Relaxed structures from a DFT study of an O vacancy in amorphous Ga-Zn oxide (Ga:Zn = 5:1)

They can include metastable forms and reference structures, such as a clean host or a free molecule. Learned potentials proposed many of the starting structures, and made any amorphous part.

A periodic cell (Ga60O101Zn12, charge +2), relaxed in r2SCAN:
173
Lattice="12.8622 0 0 0 12.8622 0 0 0 12.8622" pbc="T T T"
O 12.28 6.532 0.025
Ga 4.408 1.636 0.083
O 9.664 8.367 0.059
O 2.647 2.143 0.154
O 2.229 5.681 0.172
O 10.553 1.186 0.254
Ga 5.008 7.753 0.268
O 8.042 5.695 0.44
O 7.801 1.229 0.542
O 6.732 8.401 0.471
Ga 2.546 9.878 0.612
O 5.065 5.986 0.844
O 1.109 8.69 0.754
Ga 8.263 7.425 0.856
O 0.439 0.286 1.03
Ga 9.931 10.03 0.958
O 5.744 11.196 0.99
O 10.499 4.647 1.325
O 3.885 8.773 1.25
O 2.845 11.576 1.272
O 0.422 3.947 1.382
Ga 3.446 5.466 1.529
Ga 12.199 5.452 1.582
Ga 11.607 0.68 1.667
Ga 6.688 9.831 1.731
O 8.399 10.505 1.84
O 4.715 1.085 1.866
Ga 7.434 1.718 2.265
Zn 12.796 8.526 2.257
O 11.009 9.358 2.3
Zn 4.541 12.015 2.281
O 3.296 3.782 2.397
O 10.791 12.118 2.406
Ga 1.589 12.426 2.369
Ga 1.476 3.156 2.632
O 8.54 7.725 2.646
Ga 10.362 3.432 2.714
O 0.588 10.92 2.805
O 2.991 6.511 2.934
O 12.693 6.631 2.896
O 11.523 2.015 2.977
Ga 4.543 2.532 2.982
O 6.3 3.038 2.955
O 1.752 1.427 3.147
Zn 9.006 11.866 3.149
O 8.712 2.83 3.164
Zn 4.173 8.106 3.199
O 6.029 8.973 3.184
O 7.556 0.22 3.326
Ga 11.714 10.884 3.557
Ga 9.665 8.77 3.798
Ga 7.095 7.506 3.867
O 5.235 11.698 4.133
O 2.501 12.03 4.071
O 1.061 4.194 4.151
O 10.798 4.484 4.18
O 5.48 6.721 4.21
Ga 7.57 3.843 4.294
Ga 2.2 5.674 4.333
O 12.833 9.124 4.27
O 3.202 9.434 4.262
O 9.989 10.533 4.331
O 8.079 5.611 4.351
Ga 1.543 10.217 4.377
Ga 2.605 0.854 4.721
O 4.126 1.905 4.733
O 10.659 7.46 4.66
Zn 11.281 1.216 4.8
Ga 12.548 7.314 4.753
Ga 6.683 12.528 4.845
Ga 9.78 5.888 4.939
O 12.146 12.296 4.912
O 8.181 8.43 5.071
Ga 12.35 4.202 5.154
O 1.556 7.126 5.215
Ga 4.42 10.43 5.177
O 6.072 3.974 5.395
O 9.619 0.556 5.53
O 3.397 4.878 5.512
Ga 5.155 5.543 5.487
O 7.702 11.343 5.814
O 12.237 2.59 6.013
O 12.368 5.794 6.005
Zn 9.828 11.574 6.025
O 6.564 1.108 6.08
Ga 5.28 2.477 6.093
O 5.54 9.182 6.121
Ga 7.35 9.593 6.193
O 1.637 0.89 6.272
O 8.464 3.203 6.254
O 1.267 10.64 6.259
Ga 0.436 12.307 6.318
Ga 8.404 1.38 6.598
O 3.912 11.343 6.731
O 9.903 5.725 6.801
Ga 1.528 7.517 7.011
O 12.617 8.042 7.137
O 2.989 8.639 7.134
O 10.628 10.239 7.107
Ga 0.772 2.278 7.165
O 4.86 6.179 7.224
Ga 4.687 8.004 7.277
Ga 3.241 4.801 7.375
Ga 11.43 6.643 7.533
O 4.598 3.32 7.601
Ga 9.104 4.288 7.57
Zn 12.459 10.021 7.642
Ga 2.512 10.341 7.74
O 1.881 3.607 7.81
O 7.838 9.085 7.909
O 12.638 12.159 7.985
O 2.192 6.221 8.189
Ga 4.942 11.775 8.212
O 8.742 0.682 8.283
Ga 9.608 9.427 8.324
O 4.513 0.579 8.72
O 10.15 7.691 8.704
O 6.607 11.261 8.685
O 10.119 3.337 8.781
O 1.126 9.663 8.824
O 0.544 1.764 8.916
O 8.11 5.303 8.864
O 12.199 5.767 8.985
O 5.181 8.448 9.012
Ga 4.799 2.332 9.17
O 3.611 10.845 9.241
Ga 9.786 1.649 9.431
Ga 6.755 9.549 9.454
Zn 8.068 12.192 9.609
Ga 0.043 0.026 9.672
Ga 1.717 2.986 9.667
Ga 1.051 6.078 9.665
Ga 8.84 6.856 9.683
O 6.497 2.6 9.826
O 9.421 10.573 9.777
Ga 7.066 4.329 10.015
Zn 11.175 4.577 9.977
Zn 3.408 0.204 10.33
O 11.255 0.884 10.275
O 3.346 2.427 10.257
Ga 5.67 7.121 10.283
O 7.415 7.876 10.29
O 1.297 4.52 10.575
Ga 0.724 9.574 10.617
Ga 3.962 9.573 10.607
O 12.519 11.237 10.578
O 5.758 5.388 10.695
O 1.602 0.051 10.848
O 1.168 7.541 10.797
Ga 10.845 10.636 10.946
O 8.78 1.342 10.978
O 5.67 10.194 11.002
O 9.921 6.204 11.118
O 11.746 8.971 11.159
O 4.379 7.836 11.39
O 7.667 12.023 11.547
O 10.765 3.741 11.593
O 7.998 3.897 11.583
O 2.398 9.916 11.577
O 4.775 0.211 11.787
Ga 11.417 2.057 11.75
Ga 7.256 2.166 11.76
O 0.334 2.339 11.787
Ga 11.004 7.513 11.947
Ga 5.973 11.67 12.103
Ga 9.06 0.09 12.449
Ga 1.366 0.956 12.421
Zn 1.44 3.896 12.482
Ga 9.454 4.762 12.476
O 10.176 11.337 12.531
O 5.729 2.888 12.609
Ga 1.218 7.141 12.602
Zn 6.284 4.806 12.761

A periodic cell (Ga60O101Zn12, charge +2), relaxed in HSE06:
173
Lattice="12.8622 0 0 0 12.8622 0 0 0 12.8622" pbc="T T T"
O 12.274 6.54 0.032
Ga 4.408 1.633 0.081
O 2.651 2.14 0.124
O 9.668 8.365 0.071
O 2.222 5.686 0.17
O 10.562 1.162 0.254
Ga 5.009 7.746 0.265
O 8.054 5.696 0.454
O 6.734 8.388 0.471
O 7.814 1.235 0.551
Ga 2.543 9.867 0.617
O 5.053 5.98 0.829
O 1.113 8.681 0.76
Ga 8.268 7.424 0.863
O 0.446 0.28 1.046
Ga 9.928 10.028 0.961
O 5.759 11.192 0.975
O 3.886 8.764 1.24
O 10.51 4.638 1.326
O 2.843 11.55 1.297
O 0.434 3.962 1.397
Ga 3.44 5.466 1.522
Ga 12.2 5.452 1.581
Ga 11.61 0.673 1.671
Ga 6.69 9.823 1.716
O 8.396 10.496 1.839
O 4.694 1.084 1.861
Ga 7.451 1.714 2.272
Zn 12.789 8.527 2.258
O 11.005 9.364 2.303
Zn 4.555 12.01 2.269
O 3.3 3.779 2.386
O 10.795 12.114 2.41
Ga 1.592 12.415 2.379
Ga 1.484 3.164 2.639
O 8.536 7.734 2.65
Ga 10.365 3.434 2.719
O 0.586 10.92 2.826
O 6.301 3.024 2.944
O 3.003 6.5 2.936
O 12.682 6.631 2.894
O 11.504 2.005 2.977
Ga 4.543 2.529 2.972
O 1.755 1.436 3.144
Zn 9.007 11.85 3.144
O 8.709 2.847 3.159
Zn 4.167 8.116 3.198
O 6.027 8.975 3.168
O 7.567 0.221 3.333
Ga 11.712 10.888 3.562
Ga 9.668 8.767 3.802
Ga 7.092 7.527 3.865
O 5.232 11.705 4.143
O 2.486 12.04 4.083
O 1.066 4.2 4.153
O 10.802 4.48 4.184
O 5.492 6.733 4.219
Ga 7.561 3.86 4.267
Ga 2.205 5.674 4.331
O 12.836 9.115 4.271
O 3.2 9.444 4.271
O 9.994 10.527 4.333
O 8.089 5.612 4.35
Ga 1.537 10.214 4.385
Ga 2.604 0.866 4.713
O 4.127 1.91 4.722
Ga 12.543 7.308 4.743
O 10.653 7.455 4.658
Zn 11.284 1.216 4.813
Ga 6.687 12.527 4.846
Ga 9.785 5.881 4.947
O 12.145 12.292 4.926
O 8.175 8.443 5.066
Ga 12.356 4.208 5.153
O 1.546 7.112 5.215
Ga 4.413 10.441 5.185
O 6.071 3.978 5.369
O 3.404 4.883 5.504
Ga 5.159 5.545 5.478
O 9.624 0.564 5.56
O 7.7 11.34 5.808
O 12.252 2.6 6.013
O 12.356 5.799 5.998
Zn 9.831 11.572 6.024
O 6.566 1.109 6.071
Ga 5.291 2.48 6.071
O 5.534 9.187 6.123
Ga 7.344 9.596 6.194
O 1.635 0.898 6.26
O 8.443 3.204 6.28
O 1.265 10.637 6.262
Ga 0.45 12.307 6.317
Ga 8.399 1.386 6.608
O 3.901 11.329 6.746
O 9.908 5.718 6.806
Ga 1.522 7.499 7.006
O 12.62 8.031 7.149
O 2.98 8.619 7.14
O 10.628 10.254 7.133
Ga 0.778 2.277 7.164
O 4.854 6.177 7.21
Ga 4.683 8.001 7.27
Ga 3.255 4.801 7.363
Ga 11.432 6.639 7.538
O 4.615 3.308 7.583
Ga 9.101 4.289 7.575
Zn 12.464 10.02 7.633
Ga 2.506 10.317 7.744
O 1.905 3.599 7.789
O 7.844 9.091 7.903
O 12.664 12.174 7.985
O 2.184 6.204 8.182
Ga 4.921 11.758 8.23
O 8.726 0.692 8.298
Ga 9.607 9.423 8.329
O 4.523 0.563 8.741
O 10.144 7.688 8.702
O 6.59 11.239 8.673
O 10.118 3.332 8.774
O 1.118 9.666 8.831
O 0.56 1.78 8.916
O 8.118 5.298 8.877
O 12.201 5.765 8.989
O 5.192 8.426 8.998
Ga 4.824 2.321 9.148
O 3.607 10.806 9.238
Ga 9.781 1.652 9.433
Ga 6.743 9.534 9.437
Ga 1.747 3 9.635
Zn 8.059 12.169 9.58
Ga 0.042 0.037 9.672
Ga 1.052 6.073 9.665
Ga 8.842 6.854 9.688
O 6.506 2.606 9.825
O 9.424 10.566 9.782
Ga 7.065 4.331 10.02
Zn 11.175 4.558 9.964
O 3.367 2.436 10.226
Zn 3.397 0.253 10.347
O 11.261 0.905 10.264
Ga 5.673 7.122 10.28
O 7.415 7.874 10.277
O 1.306 4.509 10.562
Ga 0.718 9.583 10.618
Ga 3.961 9.577 10.622
O 12.511 11.242 10.577
O 5.761 5.394 10.686
O 1.159 7.532 10.798
O 1.587 0.072 10.853
O 8.814 1.386 11.005
O 5.671 10.195 10.993
Ga 10.843 10.639 10.951
O 9.918 6.218 11.127
O 11.746 8.979 11.172
O 4.392 7.845 11.386
O 7.646 12.086 11.518
O 10.751 3.747 11.591
O 7.983 3.915 11.596
O 2.392 9.907 11.585
O 4.754 0.197 11.801
Ga 11.392 2.06 11.754
Ga 7.272 2.175 11.77
O 0.3 2.343 11.835
Ga 11.003 7.519 11.952
Ga 5.972 11.674 12.088
Ga 9.058 0.099 12.442
Ga 1.345 0.967 12.431
Zn 1.436 3.892 12.479
Ga 9.455 4.771 12.476
O 10.145 11.329 12.524
O 5.735 2.873 12.605
Ga 1.21 7.141 12.6
Zn 6.287 4.802 12.762

A periodic cell (Ga60O101Zn12, charge +2), relaxed in r2SCAN:
173
Lattice="12.8622 0 0 0 12.8622 0 0 0 12.8622" pbc="T T T"
O 2.708 2.101 0.119
O 12.163 6.467 0.11
O 9.489 8.223 0.069
O 10.707 1.019 0.271
O 7.892 5.63 0.442
Ga 2.481 9.732 0.408
O 2.148 5.609 0.478
O 6.631 8.382 0.504
O 7.998 1.294 0.634
O 4.943 5.935 0.662
O 1.036 8.617 0.736
O 2.546 11.502 0.685
Ga 9.775 9.872 0.919
Ga 8.091 7.324 0.988
O 3.865 8.706 1.012
O 5.68 11.294 1.148
O 0.523 0.44 1.245
O 0.183 3.869 1.491
O 10.28 4.655 1.484
Ga 12.02 5.385 1.666
Ga 11.648 0.736 1.818
Ga 3.591 5.359 1.778
Ga 6.548 9.78 1.794
O 8.315 10.382 1.917
Zn 12.598 8.41 2.148
O 10.871 9.238 2.244
Ga 1.741 12.221 2.159
Ga 7.403 1.585 2.333
O 3.02 3.613 2.357
O 11.017 12.021 2.433
O 5.573 1.572 2.515
Zn 4.888 12.496 2.495
Ga 1.256 3.288 2.839
O 8.403 7.621 2.777
Ga 10.065 3.457 2.879
O 12.552 6.612 2.939
Zn 4.027 8.276 2.959
O 11.128 1.985 3.073
O 5.153 4.694 3.108
O 3.117 6.571 3.108
Zn 9.207 11.751 3.094
Ga 4.566 2.937 3.208
O 8.272 3.021 3.243
O 5.895 8.769 3.202
O 0.863 11.023 3.201
O 3.106 12.831 3.219
O 7.857 0.145 3.364
O 1.017 1.722 3.687
Ga 11.863 10.912 3.699
Ga 9.623 8.782 3.774
O 3.279 9.654 4.125
Ga 7.027 7.544 4.158
O 12.675 9.107 4.178
O 5.504 11.655 4.203
O 1.026 4.491 4.279
O 10.68 4.423 4.373
O 10.104 10.513 4.37
Ga 2.503 1.113 4.534
Ga 2.172 5.925 4.536
Ga 1.516 9.756 4.521
O 8.022 5.639 4.657
O 10.569 7.486 4.729
Ga 7.726 3.832 4.846
Ga 12.425 7.309 4.785
Zn 11.499 1.293 4.909
O 3.982 2.166 4.867
Ga 5.095 5.26 4.866
Ga 6.937 12.53 4.877
Ga 9.757 5.925 5.11
O 8.191 8.623 5.095
O 12.137 12.26 5.101
Ga 4.539 10.464 5.19
Ga 12.339 4.255 5.293
O 5.628 6.937 5.302
O 1.439 7.447 5.257
O 6.007 3.721 5.372
O 9.834 0.66 5.692
O 3.437 5.232 5.72
O 6.769 1.192 5.92
O 7.928 11.48 5.994
O 12.336 5.876 6.083
Zn 10.047 11.636 6.056
O 1.802 0.801 6.238
O 12.412 2.651 6.156
O 5.657 9.377 6.197
O 1.347 10.527 6.232
Ga 5.21 2.243 6.318
Ga 7.45 9.762 6.298
Ga 0.613 12.247 6.323
O 8.559 3.194 6.43
Ga 8.489 1.31 6.685
O 3.898 11.364 6.699
O 3.134 8.58 6.943
O 9.934 5.736 6.96
Ga 4.855 7.85 6.989
Ga 1.041 2.26 7.182
Ga 1.5 7.683 7.196
O 12.529 8.101 7.24
O 10.677 10.313 7.274
Ga 3.474 4.929 7.577
O 4.816 3.506 7.715
Ga 9.211 4.274 7.744
Ga 11.424 6.682 7.692
Ga 2.672 10.259 7.682
O 4.827 0.918 7.847
Zn 12.508 10.053 7.786
O 2.15 3.565 7.919
O 4.825 6.27 8.046
O 7.86 9.203 7.995
O 0.082 12.037 8.031
O 2.067 6.231 8.193
Ga 4.896 11.973 8.166
O 8.765 0.643 8.38
Ga 9.623 9.467 8.438
O 1.343 9.338 8.747
O 10.086 7.702 8.828
O 6.481 11.353 8.824
O 0.764 1.69 8.923
O 10.215 3.286 8.906
O 8.112 5.205 8.934
O 5.064 8.688 8.862
Ga 4.92 2.275 9.087
O 12.178 5.734 9.117
O 3.57 11.042 9.24
Ga 6.651 9.536 9.448
Ga 9.88 1.57 9.474
Ga 1.87 2.929 9.74
Ga 1.07 5.967 9.715
Ga 8.716 6.829 9.721
Zn 8.017 12.179 9.698
Ga 0.119 12.854 9.684
O 6.597 2.405 9.849
Ga 5.421 6.839 9.782
O 9.403 10.601 9.899
Ga 7.048 4.187 10.031
Zn 11.099 4.608 10.15
O 7.167 7.719 10.105
O 11.386 0.856 10.29
O 3.566 2.338 10.308
Ga 4.04 9.373 10.364
O 12.556 11.011 10.396
Ga 0.7 9.317 10.526
O 1.518 4.471 10.659
O 5.724 5.234 10.659
O 1.118 7.415 10.902
O 1.463 0.048 10.997
Ga 10.883 10.569 10.994
O 8.957 1.292 11.066
O 9.827 6.123 11.139
O 4.329 7.641 11.124
O 5.612 10.103 11.108
Zn 3.006 11.863 11.056
O 11.692 8.865 11.228
O 2.443 9.847 11.347
O 7.993 3.795 11.607
O 7.534 12.207 11.654
O 4.584 12.857 11.665
Ga 7.353 2.039 11.803
Ga 11.426 2.044 11.806
O 10.763 3.737 11.775
O 0.337 2.4 11.857
Ga 4.216 1.804 12.038
Ga 10.887 7.423 11.99
Ga 5.889 11.612 12.178
Ga 9.129 0.047 12.527
Ga 1.313 1.001 12.537
O 5.727 2.709 12.504
Zn 6.165 4.738 12.636
Ga 9.342 4.705 12.564
O 10.117 11.228 12.565
Zn 1.431 3.887 12.666
Ga 1.143 6.978 12.714
Ga 4.982 7.648 12.855

A periodic cell (Ga60O101Zn12, charge +2), relaxed in HSE06:
173
Lattice="12.8622 0 0 0 12.8622 0 0 0 12.8622" pbc="T T T"
O 2.687 2.126 0.078
O 12.141 6.473 0.114
O 9.469 8.22 0.069
O 10.762 0.991 0.278
O 7.899 5.621 0.447
Ga 2.48 9.695 0.404
O 2.143 5.617 0.462
O 6.623 8.361 0.51
O 4.938 5.898 0.643
O 8.055 1.306 0.67
O 1.026 8.604 0.733
O 2.538 11.453 0.7
Ga 9.749 9.865 0.915
Ga 8.087 7.31 0.993
O 3.863 8.675 1.006
O 5.7 11.304 1.123
O 0.544 0.433 1.256
O 0.197 3.89 1.502
O 10.282 4.629 1.492
Ga 12.007 5.38 1.661
Ga 11.676 0.731 1.838
Ga 3.581 5.358 1.764
Ga 6.54 9.777 1.772
O 8.301 10.381 1.913
Zn 12.575 8.408 2.14
O 10.845 9.231 2.231
Ga 1.756 12.204 2.155
O 3.037 3.616 2.345
Ga 7.431 1.58 2.354
O 11.032 12.017 2.443
O 5.602 1.581 2.521
Zn 4.914 12.505 2.501
Ga 1.274 3.309 2.837
O 8.391 7.622 2.778
Ga 10.078 3.448 2.895
O 12.532 6.611 2.93
Zn 4.024 8.281 2.961
O 11.133 1.973 3.086
O 5.16 4.695 3.113
O 3.124 6.565 3.1
Zn 9.213 11.735 3.091
Ga 4.584 2.943 3.199
O 5.893 8.783 3.19
O 0.871 11.058 3.246
O 3.119 12.836 3.2
O 8.292 3.011 3.267
O 7.866 0.135 3.383
O 1.045 1.746 3.677
Ga 11.871 10.93 3.723
Ga 9.627 8.777 3.769
O 3.276 9.648 4.143
Ga 7.022 7.566 4.153
O 12.687 9.106 4.154
O 5.496 11.67 4.229
O 1.038 4.507 4.278
O 10.694 4.419 4.381
O 10.117 10.506 4.373
Ga 2.517 1.117 4.513
Ga 2.189 5.93 4.534
Ga 1.514 9.766 4.527
O 8.043 5.634 4.666
O 10.569 7.486 4.724
Ga 12.424 7.306 4.764
Zn 11.485 1.296 4.936
O 3.997 2.165 4.852
Ga 7.739 3.837 4.854
Ga 5.114 5.261 4.863
Ga 6.941 12.53 4.891
Ga 9.774 5.922 5.118
O 8.189 8.636 5.083
O 12.134 12.263 5.129
Ga 4.533 10.467 5.2
Ga 12.355 4.262 5.291
O 5.642 6.937 5.296
O 1.433 7.436 5.253
O 6.019 3.721 5.367
O 9.833 0.659 5.731
O 3.456 5.245 5.714
O 6.772 1.189 5.932
O 7.926 11.471 5.996
O 12.318 5.885 6.071
Zn 10.042 11.626 6.063
O 1.807 0.801 6.212
O 12.434 2.661 6.152
O 5.652 9.37 6.193
O 1.345 10.52 6.238
Ga 5.215 2.246 6.305
Ga 7.443 9.758 6.292
Ga 0.63 12.245 6.327
O 8.559 3.197 6.441
Ga 8.484 1.321 6.698
O 3.887 11.342 6.716
O 9.934 5.74 6.969
Ga 4.848 7.852 6.996
O 3.123 8.567 6.955
Ga 1.059 2.254 7.17
Ga 1.492 7.667 7.183
O 12.532 8.097 7.244
O 10.676 10.335 7.318
Ga 3.483 4.931 7.564
O 4.818 3.498 7.7
Ga 9.214 4.277 7.747
Ga 11.423 6.689 7.693
Ga 2.663 10.24 7.698
O 4.832 0.909 7.844
Zn 12.512 10.057 7.79
O 2.162 3.57 7.891
O 4.822 6.275 8.05
O 7.859 9.211 7.987
O 0.122 12.038 8.038
O 2.06 6.224 8.186
Ga 4.874 11.969 8.175
O 8.755 0.671 8.399
Ga 9.61 9.473 8.453
O 10.074 7.71 8.828
O 1.33 9.341 8.758
O 6.465 11.344 8.808
O 0.806 1.689 8.91
O 10.23 3.288 8.892
O 5.059 8.691 8.864
O 8.128 5.181 8.961
Ga 4.944 2.272 9.07
O 12.172 5.745 9.118
O 3.564 11.029 9.251
Ga 6.648 9.531 9.429
Ga 9.903 1.576 9.466
Ga 0.126 0.002 9.679
Ga 1.901 2.943 9.704
Ga 1.063 5.967 9.706
Ga 8.715 6.822 9.718
Zn 7.982 12.201 9.666
O 6.614 2.391 9.836
Ga 5.433 6.827 9.784
O 9.367 10.611 9.912
Ga 7.07 4.161 10.064
Zn 11.085 4.613 10.146
O 7.166 7.715 10.077
O 11.413 0.874 10.262
O 3.583 2.346 10.28
Ga 4.065 9.38 10.377
O 12.533 11.001 10.395
Ga 0.685 9.313 10.528
O 1.518 4.465 10.633
O 5.744 5.224 10.655
O 1.091 7.41 10.901
O 1.429 0.046 11.019
Ga 10.861 10.573 10.993
O 9.066 1.359 11.107
O 9.812 6.126 11.138
O 4.361 7.65 11.124
O 5.646 10.129 11.101
Zn 2.951 11.836 11.07
O 11.665 8.873 11.245
O 2.446 9.822 11.348
O 7.419 12.49 11.604
O 7.957 3.748 11.656
O 4.512 12.842 11.673
Ga 7.342 1.935 11.79
Ga 11.391 2.048 11.798
O 10.753 3.751 11.777
O 0.296 2.413 11.877
Ga 4.192 1.796 12.012
Ga 10.864 7.421 11.991
Ga 5.863 11.658 12.155
Ga 9.165 0.094 12.542
Ga 1.279 1.029 12.538
O 5.725 2.64 12.485
O 10.031 11.229 12.544
Zn 1.427 3.889 12.65
Zn 6.172 4.684 12.639
Ga 9.324 4.675 12.571
Ga 1.118 6.972 12.71
Ga 4.984 7.614 12.861

A periodic cell (Ga60O101Zn12), relaxed in r2SCAN:
173
Lattice="12.8622 0 0 0 12.8622 0 0 0 12.8622" pbc="T T T"
Ga 4.34 1.35 0.1
O 2.678 2.149 0.071
O 12.213 6.589 0.129
O 4.731 5.617 0.33
O 10.542 1.166 0.384
O 6.728 7.987 0.41
O 1.994 5.685 0.492
Ga 2.635 9.781 0.522
O 7.754 1.159 0.568
Ga 8.387 7.074 0.788
O 1.104 8.741 0.801
Ga 9.882 9.972 0.937
O 3.86 8.444 0.989
O 5.762 10.836 0.957
O 0.483 0.293 1.142
O 2.886 11.389 1.375
O 0.32 3.892 1.57
O 10.516 4.735 1.566
Ga 3.466 5.421 1.619
Ga 12.207 5.492 1.707
Ga 6.769 9.435 1.667
Ga 11.623 0.663 1.772
O 8.336 10.456 1.797
O 4.496 0.881 1.895
Zn 4.668 11.813 2.224
Ga 7.502 1.745 2.264
Zn 12.772 8.529 2.296
O 10.98 9.319 2.284
Ga 1.682 12.399 2.426
O 3.247 3.733 2.46
O 8.426 7.782 2.53
O 10.782 12.088 2.455
O 6.153 2.95 2.596
Ga 1.451 3.158 2.779
Ga 4.465 2.395 2.939
O 8.557 3.143 2.931
Ga 10.345 3.443 2.853
O 0.577 10.992 2.909
O 12.802 6.651 3.004
Zn 4.064 8.25 2.988
O 11.442 1.976 3.104
O 5.99 5.809 3.122
O 5.922 8.75 3.138
Zn 8.965 11.761 3.132
O 3.322 6.38 3.2
O 1.776 1.425 3.254
O 7.671 0.294 3.36
Ga 7.157 4.338 3.551
Ga 11.689 10.862 3.603
Ga 9.592 8.702 3.753
Ga 7 7.339 3.917
O 5.311 11.719 4.091
O 3.196 9.498 4.204
O 2.563 12.03 4.152
O 1.081 4.213 4.3
O 12.765 9.177 4.298
O 9.981 10.477 4.34
O 10.772 4.348 4.411
O 8.152 5.703 4.376
Ga 1.512 10.222 4.414
Ga 2.112 5.753 4.473
Ga 4.988 5.565 4.726
O 10.612 7.412 4.665
Ga 2.717 0.854 4.8
O 4.225 1.9 4.751
Ga 6.73 12.582 4.833
Ga 12.484 7.396 4.888
Zn 11.315 1.277 4.962
O 6.001 4.021 5.037
O 8.107 8.492 4.961
O 12.088 12.307 5.034
Ga 9.786 5.817 5.075
O 1.499 7.249 5.247
Ga 4.346 10.592 5.167
Ga 12.369 4.199 5.323
O 5.565 7.126 5.433
O 3.431 5.12 5.647
O 9.65 0.697 5.703
O 7.825 11.425 5.732
Ga 5.531 2.607 6.045
Zn 9.9 11.657 5.981
O 12.361 5.822 6.09
Ga 7.347 9.694 6.081
O 6.548 1.032 6.159
O 12.361 2.597 6.19
O 5.527 9.594 6.21
O 1.707 0.918 6.322
O 1.246 10.659 6.282
Ga 0.472 12.366 6.365
O 3.804 11.544 6.729
Ga 8.351 1.343 6.793
O 8.065 3.122 6.824
O 9.914 5.633 6.922
Ga 4.789 7.951 6.941
O 3.043 8.668 6.999
Ga 1.524 7.604 7.084
O 12.56 8.08 7.092
O 10.699 10.378 7.149
Ga 0.969 2.331 7.278
Ga 3.512 4.91 7.51
O 4.806 3.297 7.585
Ga 11.416 6.651 7.618
Zn 12.501 10.063 7.664
Ga 2.567 10.332 7.705
Ga 9.077 4.234 7.757
O 7.878 9.236 7.808
O 2.118 3.674 7.864
O 4.748 6.258 7.973
O 12.779 12.245 8.069
O 2.057 6.272 8.222
Ga 4.912 11.913 8.182
Ga 9.628 9.514 8.284
O 8.797 0.571 8.433
O 10.12 7.762 8.637
O 6.543 11.327 8.673
O 5.064 8.66 8.779
O 1.187 9.562 8.796
O 10.199 3.317 8.921
O 4.448 0.639 8.969
O 8.195 5.284 9.038
O 0.798 1.858 9.05
O 12.151 5.799 9.093
Ga 4.984 2.376 9.202
O 3.581 10.927 9.244
Ga 6.664 9.511 9.286
Ga 9.812 1.624 9.515
Ga 8.799 6.947 9.642
Zn 8.056 12.083 9.639
Ga 1.949 3.162 9.715
Ga 1.01 6.111 9.719
Ga 5.39 6.911 9.651
Ga 0.102 0.124 9.754
O 9.467 10.567 9.81
O 6.679 2.614 9.937
O 7.197 7.755 9.974
Zn 11.034 4.683 10.134
Ga 7.172 4.382 10.241
O 3.687 3.106 10.31
O 11.335 0.958 10.362
Ga 4.023 9.442 10.442
Zn 3.374 12.6 10.431
O 5.649 5.301 10.501
Ga 0.759 9.55 10.61
O 12.583 11.241 10.566
O 1.321 4.583 10.694
O 1.608 0.15 10.945
O 1.149 7.545 10.893
O 5.706 10.077 10.944
O 9.932 6.306 11.023
Ga 10.899 10.658 10.967
O 4.341 7.663 11.068
O 8.928 1.483 11.158
O 11.784 8.991 11.176
O 2.478 9.896 11.501
O 7.639 12.089 11.55
O 10.706 3.902 11.822
Zn 4.64 4.219 11.778
Ga 7.297 2.239 11.883
Ga 11.255 2.161 11.873
O 7.926 4.029 11.907
Ga 10.976 7.55 11.95
O 4.628 12.713 11.916
O 0.185 2.401 12.004
Ga 6.014 11.471 12.116
Ga 9.064 0.086 12.495
Ga 1.288 1.043 12.502
O 5.552 2.617 12.462
O 10.174 11.336 12.546
Zn 1.218 3.963 12.61
Ga 9.374 4.976 12.702
Ga 1.151 7.164 12.696
Ga 5.021 7.425 12.785
O 9.6 8.394 12.849
